Relaxed crystal structures

UON (P4/nmm), relaxed in r2SCAN:
{"group": "P4/nmm", "origin": 2, "cell": {"a": 3.769, "c": 5.358}, "sites": [["U", "2c", 0.25, 0.25, 0.2629], ["O", "2a", 0.75, 0.25, 0], ["N", "2b", 0.75, 0.25, 0.5]]}

UON (Pnma), relaxed in r2SCAN:
{"group": "Pnma", "cell": {"a": 6.015, "b": 3.549, "c": 6.819}, "sites": [["U", "4c", 0.2694, 0.25, 0.1037], ["O", "4c", 0.3624, 0.25, 0.4356], ["N", "4c", 0.0145, 0.75, 0.3477]]}

UON (P42/mmc), relaxed in r2SCAN:
{"group": "P4_2/mmc", "cell": {"a": 3.775, "c": 5.318}, "sites": [["U", "2c", 0, 0.5, 0], ["O", "2e", 0, 0, 0.25], ["N", "2f", 0.5, 0.5, 0.25]]}

WON (P21/c), relaxed in r2SCAN:
{"group": "P2_1/c", "cell": {"a": 4.967, "b": 4.816, "c": 5.197, "beta": 103.17}, "sites": [["W", "4e", 0.3007, 0.0521, 0.2156], ["O", "4e", 0.0618, 0.3115, 0.37], ["N", "4e", 0.4256, 0.7417, 0.4744]]}

WON (P21/c), no spin, relaxed in r2SCAN:
{"group": "P2_1/c", "cell": {"a": 4.968, "b": 4.817, "c": 5.195, "beta": 103.17}, "sites": [["W", "4e", 0.1994, 0.0523, 0.2844], ["O", "4e", 0.4382, 0.1882, 0.6302], ["N", "4e", 0.0743, 0.7415, 0.0257]]}

UON (F-43m), relaxed in r2SCAN:
{"group": "F-43m", "cell": {"a": 5.332}, "sites": [["U", "4a", 0, 0, 0], ["O", "4c", 0.25, 0.25, 0.25], ["N", "4d", 0.75, 0.75, 0.75]]}

UON (F-43m), relaxed in PBEsol:
{"group": "F-43m", "cell": {"a": 5.271}, "sites": [["U", "4a", 0, 0, 0], ["O", "4c", 0.25, 0.25, 0.25], ["N", "4d", 0.75, 0.75, 0.75]]}
